Relaxed structures from a DFT study of Ag on Rh's site at the top of the slip by 1/6[11-2] on (111) in Rh (Fm-3m)

They can include metastable forms and reference structures, such as a clean host or a free molecule. Learned potentials proposed many of the starting structures, and made any amorphous part.

A guest at one site (AgRh119), relaxed in r2SCAN with the slip held:
120
Lattice="8.0634 -4.6554 0 0 9.3109 0 -0.5913 1.2104 22.0072" pbc="T T T"
Rh 5.376 -1.552 1.066
Rh 1.344 0.776 1.063
Rh 4.031 0.776 1.064
Rh 6.72 0.775 1.066
Rh 0 3.104 1.064
Rh 2.687 3.104 1.065
Rh 5.376 3.104 1.064
Rh 1.344 5.432 1.065
Rh 4.032 5.432 1.065
Rh 6.72 5.431 1.065
Rh -0.001 7.759 1.064
Rh 2.688 7.759 1.064
Rh 4.031 -0.777 3.255
Rh 6.717 -0.774 3.264
Rh 0 1.554 3.254
Rh 2.687 1.552 3.259
Rh 5.376 1.553 3.254
Rh 1.343 3.879 3.256
Rh 4.033 3.879 3.255
Rh 6.722 3.881 3.263
Rh 0 6.207 3.257
Rh 2.688 6.205 3.264
Rh 5.376 6.207 3.257
Rh 1.345 8.534 3.255
Rh 5.38 -0.001 5.447
Rh 4.033 2.328 5.45
Rh 2.689 4.659 5.448
Rh -0.007 9.307 5.44
Rh 6.72 -2.329 5.455
Rh 2.688 0 5.451
Rh 1.344 2.328 5.452
Rh 6.718 2.325 5.451
Rh 0.004 4.654 5.453
Rh 5.372 4.656 5.451
Rh 1.343 6.985 5.454
Rh 4.032 6.987 5.452
Rh 5.38 -1.551 7.643
Rh 1.325 0.765 7.605
Rh 4.046 0.765 7.621
Rh 6.722 0.774 7.641
Rh 2.685 3.122 7.62
Rh 5.365 3.098 7.65
Rh 1.347 5.434 7.642
Rh 4.033 5.434 7.64
Rh 6.719 5.428 7.64
Rh -0.004 7.76 7.64
Rh 0.01 3.1 7.654
Rh 2.689 7.769 7.654
Rh 4.046 -0.819 9.836
Rh 6.714 -0.773 9.832
Rh -0.036 1.554 9.826
Rh 5.416 1.551 9.835
Rh 1.315 3.914 9.836
Rh 4.051 3.915 9.835
Rh 6.72 3.879 9.829
Rh 0 6.21 9.829
Rh 2.687 6.201 9.83
Rh 5.379 6.207 9.829
Rh 1.329 8.502 9.828
Ag 2.696 1.557 9.873
Rh 4.788 -1.9 12.121
Rh 7.476 -1.891 12.112
Rh 0.762 0.441 12.098
Rh 6.125 0.436 12.116
Rh 4.772 2.755 12.109
Rh 7.47 2.762 12.113
Rh 0.749 5.095 12.121
Rh 3.44 5.087 12.115
Rh 6.128 5.088 12.114
Rh 2.1 7.421 12.113
Rh 3.459 0.405 12.173
Rh 2.081 2.793 12.173
Rh 7.472 -3.447 14.296
Rh 3.442 -1.123 14.312
Rh 6.129 -1.12 14.3
Rh 2.095 1.21 14.3
Rh 4.789 1.213 14.311
Rh 7.47 1.213 14.301
Rh 0.749 3.542 14.313
Rh 3.444 3.54 14.311
Rh 6.128 3.538 14.297
Rh 2.095 5.868 14.3
Rh 4.785 5.863 14.301
Rh 0.751 8.195 14.295
Rh 6.129 -2.671 16.491
Rh 2.095 -0.342 16.493
Rh 4.786 -0.342 16.495
Rh 7.473 -0.342 16.488
Rh 0.752 1.985 16.493
Rh 3.44 1.986 16.496
Rh 6.129 1.987 16.494
Rh 2.097 4.315 16.496
Rh 4.786 4.314 16.494
Rh 7.471 4.314 16.489
Rh 0.752 6.643 16.491
Rh 3.44 6.642 16.489
Rh 4.784 -1.894 18.685
Rh 7.471 -1.893 18.685
Rh 0.752 0.434 18.684
Rh 3.44 0.434 18.687
Rh 6.128 0.435 18.689
Rh 2.097 2.762 18.688
Rh 4.785 2.763 18.685
Rh 7.472 2.763 18.686
Rh 0.752 5.091 18.685
Rh 3.441 5.089 18.688
Rh 6.129 5.09 18.687
Rh 2.097 7.417 18.686
Rh 7.472 -3.445 20.879
Rh 3.441 -1.118 20.879
Rh 6.129 -1.117 20.879
Rh 2.096 1.211 20.877
Rh 4.784 1.211 20.882
Rh 7.472 1.211 20.879
Rh 0.753 3.539 20.877
Rh 3.439 3.537 20.879
Rh 6.128 3.538 20.879
Rh 2.096 5.866 20.879
Rh 4.785 5.866 20.88
Rh 0.753 8.193 20.88

A guest at one site (AgRh119), relaxed in r2SCAN with the slip held:
120
Lattice="8.0634 -4.6554 0 0 9.3109 0 -0.5913 1.2104 22.0072" pbc="T T T"
Rh 5.373 -1.551 1.069
Rh 1.344 0.776 1.061
Rh 4.033 0.777 1.06
Rh 6.72 0.776 1.063
Rh -0.001 3.104 1.06
Rh 2.689 3.104 1.06
Rh 5.378 3.105 1.07
Rh 1.344 5.429 1.069
Rh 4.032 5.431 1.063
Rh 6.719 5.432 1.059
Rh 0 7.758 1.059
Rh 2.687 7.757 1.059
Rh 4.036 -0.777 3.252
Rh 6.722 -0.776 3.258
Rh -0.001 1.552 3.252
Rh 2.688 1.551 3.252
Rh 5.374 1.55 3.259
Rh 1.345 3.884 3.252
Rh 4.029 3.879 3.259
Rh 6.715 3.877 3.251
Rh -0.001 6.21 3.257
Rh 2.689 6.209 3.258
Rh 5.377 6.206 3.257
Rh 1.344 8.534 3.251
Rh 2.708 -0.012 5.418
Rh 1.344 2.353 5.417
Rh -0.024 9.297 5.412
Rh 6.73 -2.332 5.461
Rh 5.378 -0.004 5.453
Rh 4.022 2.322 5.463
Rh 6.717 2.326 5.453
Rh 0.002 4.659 5.452
Rh 2.686 4.66 5.452
Rh 5.373 4.653 5.452
Rh 1.345 6.993 5.461
Rh 4.036 6.984 5.453
Ag 1.338 0.772 7.642
Rh 6.72 0.774 7.647
Rh 5.376 3.104 7.648
Rh 1.345 5.432 7.65
Rh 4.03 5.433 7.646
Rh 6.681 5.432 7.647
Rh -0.018 7.726 7.648
Rh 5.377 -1.552 7.651
Rh 4.067 0.778 7.653
Rh -0.013 3.135 7.651
Rh 2.707 3.133 7.652
Rh 2.708 7.732 7.652
Rh 4.023 -0.768 9.832
Rh 6.716 -0.779 9.839
Rh 5.382 1.556 9.836
Rh 1.346 3.869 9.832
Rh 4.039 3.883 9.836
Rh 6.726 3.884 9.822
Rh -0.002 6.201 9.836
Rh 2.684 6.205 9.839
Rh 5.37 6.208 9.835
Rh -0.016 1.563 9.876
Rh 2.704 1.561 9.88
Rh 1.346 8.515 9.878
Rh 4.786 -1.892 12.115
Rh 7.469 -1.891 12.126
Rh 0.759 0.439 12.124
Rh 3.443 0.428 12.129
Rh 6.126 0.438 12.117
Rh 2.092 2.767 12.13
Rh 4.78 2.76 12.115
Rh 7.473 2.762 12.111
Rh 0.754 5.091 12.116
Rh 3.442 5.086 12.117
Rh 6.129 5.091 12.11
Rh 2.097 7.413 12.125
Rh 7.471 -3.446 14.303
Rh 3.44 -1.119 14.302
Rh 6.128 -1.116 14.299
Rh 2.097 1.211 14.307
Rh 4.785 1.211 14.302
Rh 7.472 1.211 14.298
Rh 0.751 3.539 14.302
Rh 3.442 3.539 14.302
Rh 6.129 3.539 14.297
Rh 2.098 5.866 14.3
Rh 4.785 5.866 14.298
Rh 0.751 8.192 14.302
Rh 6.127 -2.669 16.489
Rh 2.097 -0.342 16.491
Rh 4.784 -0.341 16.493
Rh 7.472 -0.34 16.489
Rh 0.753 1.986 16.492
Rh 3.442 1.987 16.491
Rh 6.129 1.986 16.489
Rh 2.096 4.313 16.492
Rh 4.784 4.314 16.49
Rh 7.471 4.314 16.489
Rh 0.753 6.641 16.491
Rh 3.441 6.641 16.49
Rh 4.785 -1.893 18.684
Rh 7.473 -1.893 18.682
Rh 0.752 0.435 18.682
Rh 3.441 0.434 18.686
Rh 6.128 0.435 18.686
Rh 2.096 2.762 18.683
Rh 4.785 2.762 18.685
Rh 7.472 2.762 18.684
Rh 0.753 5.091 18.685
Rh 3.441 5.09 18.685
Rh 6.128 5.09 18.684
Rh 2.097 7.417 18.684
Rh 7.472 -3.445 20.877
Rh 3.441 -1.118 20.878
Rh 6.128 -1.117 20.877
Rh 2.096 1.211 20.876
Rh 4.785 1.21 20.879
Rh 7.473 1.211 20.878
Rh 0.753 3.538 20.877
Rh 3.44 3.538 20.877
Rh 6.128 3.538 20.878
Rh 2.096 5.866 20.878
Rh 4.784 5.865 20.878
Rh 0.752 8.194 20.876

A guest at one site (AgRh119), relaxed in r2SCAN with the slip held:
120
Lattice="8.0634 -4.6554 0 0 9.3109 0 -0.5913 1.2104 22.0072" pbc="T T T"
Rh 5.377 -1.554 1.063
Rh 1.344 0.775 1.056
Rh 4.035 0.774 1.056
Rh 6.723 0.776 1.063
Rh -0.001 3.104 1.057
Rh 2.688 3.104 1.057
Rh 5.374 3.101 1.063
Rh 1.344 5.435 1.056
Rh 4.029 5.431 1.063
Rh 6.717 5.43 1.057
Rh -0.001 7.762 1.063
Rh 2.689 7.762 1.063
Rh -0.021 1.54 3.221
Rh 2.708 1.54 3.222
Rh 1.344 3.905 3.221
Rh 4.036 -0.776 3.258
Rh 6.729 -0.781 3.265
Rh 5.378 1.548 3.258
Rh 4.024 3.874 3.265
Rh 6.715 3.879 3.257
Rh 0.001 6.212 3.257
Rh 2.686 6.211 3.257
Rh 5.373 6.203 3.257
Rh 1.344 8.544 3.265
Rh 6.684 -2.327 5.457
Rh 2.707 -0.032 5.457
Rh 5.376 0 5.458
Ag 1.343 2.327 5.455
Rh 4.067 2.328 5.458
Rh 6.719 2.328 5.458
Rh -0.019 4.688 5.456
Rh 2.706 4.687 5.458
Rh 5.375 4.655 5.457
Rh 1.344 6.983 5.458
Rh 4.033 6.983 5.458
Rh -0.018 9.28 5.457
Rh 4.023 0.78 7.646
Rh 1.343 5.422 7.646
Rh 6.728 5.436 7.645
Rh 5.373 -1.547 7.653
Rh 1.343 0.754 7.689
Rh 6.715 0.776 7.654
Rh -0.019 3.114 7.689
Rh 2.71 3.116 7.689
Rh 5.378 3.107 7.654
Rh 4.036 5.431 7.654
Rh 0.002 7.755 7.654
Rh 2.686 7.754 7.655
Rh 4.03 -0.776 9.835
Rh 6.72 -0.772 9.844
Rh -0.004 1.55 9.845
Rh 2.688 1.549 9.845
Rh 5.375 1.555 9.837
Rh 1.342 3.88 9.845
Rh 4.032 3.88 9.843
Rh 6.721 3.88 9.835
Rh -0.001 6.206 9.835
Rh 2.69 6.205 9.836
Rh 5.377 6.208 9.835
Rh 1.348 8.533 9.843
Rh 4.785 -1.894 12.115
Rh 7.471 -1.893 12.122
Rh 0.753 0.434 12.121
Rh 3.441 0.434 12.119
Rh 6.128 0.433 12.111
Rh 2.096 2.762 12.12
Rh 4.786 2.762 12.117
Rh 7.471 2.763 12.116
Rh 0.753 5.09 12.12
Rh 3.441 5.091 12.117
Rh 6.128 5.09 12.115
Rh 2.095 7.418 12.111
Rh 7.471 -3.446 14.299
Rh 3.44 -1.117 14.296
Rh 6.127 -1.117 14.299
Rh 2.097 1.21 14.3
Rh 4.784 1.211 14.3
Rh 7.472 1.21 14.296
Rh 0.753 3.538 14.301
Rh 3.441 3.539 14.298
Rh 6.128 3.538 14.298
Rh 2.097 5.866 14.299
Rh 4.784 5.866 14.299
Rh 0.753 8.193 14.3
Rh 6.128 -2.669 16.488
Rh 2.097 -0.342 16.489
Rh 4.784 -0.342 16.489
Rh 7.473 -0.341 16.486
Rh 0.752 1.986 16.487
Rh 3.44 1.986 16.49
Rh 6.129 1.986 16.489
Rh 2.096 4.314 16.487
Rh 4.784 4.314 16.489
Rh 7.472 4.314 16.489
Rh 0.753 6.642 16.489
Rh 3.44 6.642 16.489
Rh 4.784 -1.894 18.683
Rh 7.472 -1.894 18.681
Rh 0.753 0.435 18.681
Rh 3.441 0.434 18.683
Rh 6.128 0.434 18.681
Rh 2.097 2.762 18.681
Rh 4.785 2.762 18.683
Rh 7.472 2.763 18.683
Rh 0.752 5.09 18.682
Rh 3.44 5.09 18.682
Rh 6.127 5.09 18.682
Rh 2.096 7.418 18.682
Rh 7.472 -3.447 20.872
Rh 3.44 -1.118 20.875
Rh 6.127 -1.116 20.872
Rh 2.096 1.209 20.872
Rh 4.782 1.212 20.882
Rh 7.471 1.21 20.872
Rh 0.753 3.538 20.874
Rh 3.441 3.539 20.872
Rh 6.129 3.538 20.876
Rh 2.098 5.866 20.873
Rh 4.787 5.867 20.882
Rh 0.752 8.191 20.882

A guest at one site (AgRh119), relaxed in r2SCAN with the slip held:
120
Lattice="8.0634 -4.6554 0 0 9.3109 0 -0.5913 1.2104 22.0072" pbc="T T T"
Rh 1.324 0.764 1.028
Rh 4.051 0.764 1.028
Rh 2.688 3.127 1.027
Rh 5.381 -1.552 1.062
Rh 6.723 0.772 1.062
Rh 0.009 3.098 1.07
Rh 5.367 3.098 1.07
Rh 1.346 5.436 1.061
Rh 4.03 5.435 1.061
Rh 6.716 5.428 1.061
Rh -0.005 7.759 1.061
Rh 2.688 7.769 1.07
Rh 4.05 -0.808 3.262
Rh 6.719 -0.776 3.262
Rh -0.038 1.551 3.261
Ag 2.689 1.553 3.263
Rh 5.414 1.552 3.262
Rh 1.325 3.911 3.262
Rh 4.051 3.912 3.262
Rh 6.72 3.879 3.262
Rh 0 6.207 3.262
Rh 2.687 6.207 3.262
Rh 5.376 6.207 3.262
Rh 1.325 8.503 3.261
Rh 6.718 -2.324 5.462
Rh 2.688 -0.025 5.498
Rh 5.366 0.005 5.455
Rh 1.324 2.339 5.497
Rh 4.051 2.339 5.499
Rh 6.723 2.332 5.463
Rh 2.688 4.646 5.454
Rh -0.006 4.656 5.462
Rh 5.38 4.656 5.463
Rh 1.346 6.98 5.462
Rh 4.03 6.979 5.462
Rh 0.008 9.316 5.454
Rh 5.373 -1.552 7.652
Rh 1.344 0.776 7.659
Rh 4.032 0.775 7.659
Rh 6.717 0.778 7.653
Rh -0.004 3.106 7.66
Rh 2.687 3.104 7.659
Rh 5.381 3.106 7.661
Rh 1.342 5.429 7.652
Rh 4.033 5.428 7.653
Rh 6.721 5.434 7.653
Rh 0.003 7.759 7.653
Rh 2.688 7.754 7.66
Rh 4.033 -0.776 9.84
Rh 6.72 -0.778 9.83
Rh -0.001 1.551 9.839
Rh 2.688 1.552 9.837
Rh 5.376 1.552 9.84
Rh 1.344 3.881 9.84
Rh 4.032 3.88 9.84
Rh 6.72 3.881 9.83
Rh 0 6.207 9.837
Rh 2.686 6.208 9.83
Rh 5.375 6.208 9.837
Rh 1.343 8.534 9.84
Rh 4.784 -1.894 12.115
Rh 7.472 -1.892 12.114
Rh 0.752 0.434 12.116
Rh 3.44 0.434 12.115
Rh 6.129 0.435 12.116
Rh 2.097 2.762 12.116
Rh 4.785 2.763 12.115
Rh 7.471 2.762 12.113
Rh 0.752 5.091 12.114
Rh 3.442 5.09 12.115
Rh 6.128 5.089 12.114
Rh 2.097 7.417 12.115
Rh 7.471 -3.445 14.297
Rh 3.441 -1.118 14.297
Rh 6.129 -1.117 14.297
Rh 2.096 1.211 14.295
Rh 4.784 1.21 14.298
Rh 7.472 1.211 14.298
Rh 0.753 3.538 14.294
Rh 3.44 3.538 14.295
Rh 6.128 3.538 14.297
Rh 2.097 5.866 14.296
Rh 4.785 5.866 14.298
Rh 0.753 8.193 14.297
Rh 6.128 -2.669 16.487
Rh 2.096 -0.341 16.485
Rh 4.785 -0.341 16.488
Rh 7.472 -0.342 16.485
Rh 0.753 1.986 16.486
Rh 3.44 1.986 16.484
Rh 6.129 1.986 16.488
Rh 2.096 4.314 16.486
Rh 4.784 4.314 16.486
Rh 7.472 4.314 16.486
Rh 0.753 6.643 16.487
Rh 3.44 6.642 16.487
Rh 4.784 -1.894 18.68
Rh 7.472 -1.892 18.677
Rh 0.752 0.433 18.677
Rh 3.44 0.433 18.677
Rh 6.126 0.436 18.687
Rh 2.097 2.762 18.679
Rh 4.785 2.763 18.677
Rh 7.472 2.762 18.68
Rh 0.752 5.09 18.677
Rh 3.441 5.09 18.677
Rh 6.13 5.091 18.686
Rh 2.097 7.416 18.686
Rh 7.469 -3.447 20.869
Rh 3.442 -1.115 20.876
Rh 6.13 -1.12 20.876
Rh 2.097 1.21 20.869
Rh 4.788 1.209 20.869
Rh 7.475 1.21 20.876
Rh 0.752 3.539 20.87
Rh 3.441 3.538 20.869
Rh 6.127 3.536 20.876
Rh 2.097 5.869 20.869
Rh 4.781 5.865 20.876
Rh 0.751 8.196 20.876

A guest at one site (AgRh119), relaxed in r2SCAN with the slip held:
120
Lattice="8.0634 -4.6554 0 0 9.3109 0 -0.5913 1.2104 22.0072" pbc="T T T"
Rh 5.376 -1.552 1.067
Ag 1.344 0.775 1.067
Rh 4.069 0.776 1.067
Rh 6.72 0.776 1.067
Rh -0.019 3.136 1.067
Rh 2.706 3.135 1.067
Rh 5.376 3.104 1.067
Rh 1.344 5.432 1.066
Rh 4.032 5.431 1.067
Rh 6.682 5.431 1.067
Rh -0.019 7.728 1.067
Rh 2.706 7.727 1.068
Rh 4.022 -0.771 3.259
Rh 6.714 -0.776 3.266
Rh -0.02 1.563 3.302
Rh 2.709 1.564 3.302
Rh 5.379 1.555 3.267
Rh 1.343 3.87 3.258
Rh 4.036 3.88 3.267
Rh 6.728 3.885 3.259
Rh 0.002 6.203 3.267
Rh 2.686 6.203 3.267
Rh 5.373 6.211 3.266
Rh 1.344 8.511 3.302
Rh 6.716 -2.327 5.468
Rh 2.689 -0.001 5.467
Rh 5.374 0.002 5.461
Rh 1.344 2.328 5.468
Rh 4.035 2.33 5.468
Rh 6.722 2.328 5.461
Rh -0.001 4.653 5.461
Rh 2.689 4.653 5.461
Rh 5.377 4.658 5.461
Rh 1.343 6.979 5.467
Rh 4.029 6.984 5.461
Rh -0.001 9.311 5.468
Rh 5.378 -1.553 7.647
Rh 5.372 3.102 7.647
Rh 1.344 5.434 7.647
Rh 1.344 0.776 7.654
Rh 4.033 0.775 7.657
Rh 6.72 0.776 7.654
Rh 0 3.105 7.656
Rh 2.688 3.106 7.657
Rh 4.032 5.431 7.653
Rh 6.718 5.43 7.657
Rh -0.002 7.758 7.656
Rh 2.689 7.759 7.656
Rh 4.031 -0.777 9.837
Rh 6.719 -0.776 9.833
Rh 0.001 1.552 9.836
Rh 2.688 1.552 9.835
Rh 5.376 1.553 9.835
Rh 1.343 3.879 9.836
Rh 4.033 3.88 9.836
Rh 6.721 3.88 9.836
Rh 0 6.206 9.835
Rh 2.687 6.206 9.834
Rh 5.375 6.208 9.834
Rh 1.344 8.535 9.835
Rh 4.784 -1.893 12.113
Rh 7.472 -1.894 12.11
Rh 0.752 0.435 12.111
Rh 3.441 0.435 12.115
Rh 6.129 0.435 12.112
Rh 2.097 2.762 12.112
Rh 4.784 2.762 12.113
Rh 7.472 2.762 12.114
Rh 0.753 5.09 12.113
Rh 3.44 5.09 12.112
Rh 6.128 5.09 12.113
Rh 2.097 7.418 12.113
Rh 7.472 -3.445 14.294
Rh 3.441 -1.118 14.296
Rh 6.128 -1.117 14.294
Rh 2.097 1.211 14.293
Rh 4.785 1.21 14.296
Rh 7.472 1.211 14.295
Rh 0.753 3.538 14.293
Rh 3.441 3.538 14.294
Rh 6.128 3.538 14.295
Rh 2.096 5.867 14.295
Rh 4.784 5.865 14.295
Rh 0.753 8.193 14.294
Rh 6.128 -2.668 16.481
Rh 2.096 -0.343 16.481
Rh 4.782 -0.34 16.491
Rh 7.471 -0.341 16.481
Rh 0.753 1.987 16.483
Rh 3.441 1.988 16.481
Rh 6.128 1.986 16.485
Rh 2.098 4.314 16.481
Rh 4.786 4.315 16.491
Rh 7.472 4.313 16.481
Rh 0.753 6.64 16.49
Rh 3.44 6.641 16.485
Rh 4.786 -1.895 18.681
Rh 7.471 -1.893 18.674
Rh 0.753 0.434 18.674
Rh 3.444 0.433 18.673
Rh 6.131 0.434 18.681
Rh 2.097 2.762 18.674
Rh 4.783 2.76 18.681
Rh 7.471 2.765 18.681
Rh 0.753 5.094 18.674
Rh 3.438 5.09 18.68
Rh 6.125 5.088 18.673
Rh 2.098 7.42 18.681
Rh 7.451 -3.457 20.839
Rh 2.116 1.2 20.84
Rh 0.753 3.562 20.84
Rh 3.445 -1.118 20.874
Rh 6.138 -1.123 20.883
Rh 4.788 1.206 20.875
Rh 7.473 1.215 20.874
Rh 3.432 3.533 20.883
Rh 6.124 3.538 20.874
Rh 2.095 5.87 20.874
Rh 4.781 5.862 20.874
Rh 0.753 8.203 20.883
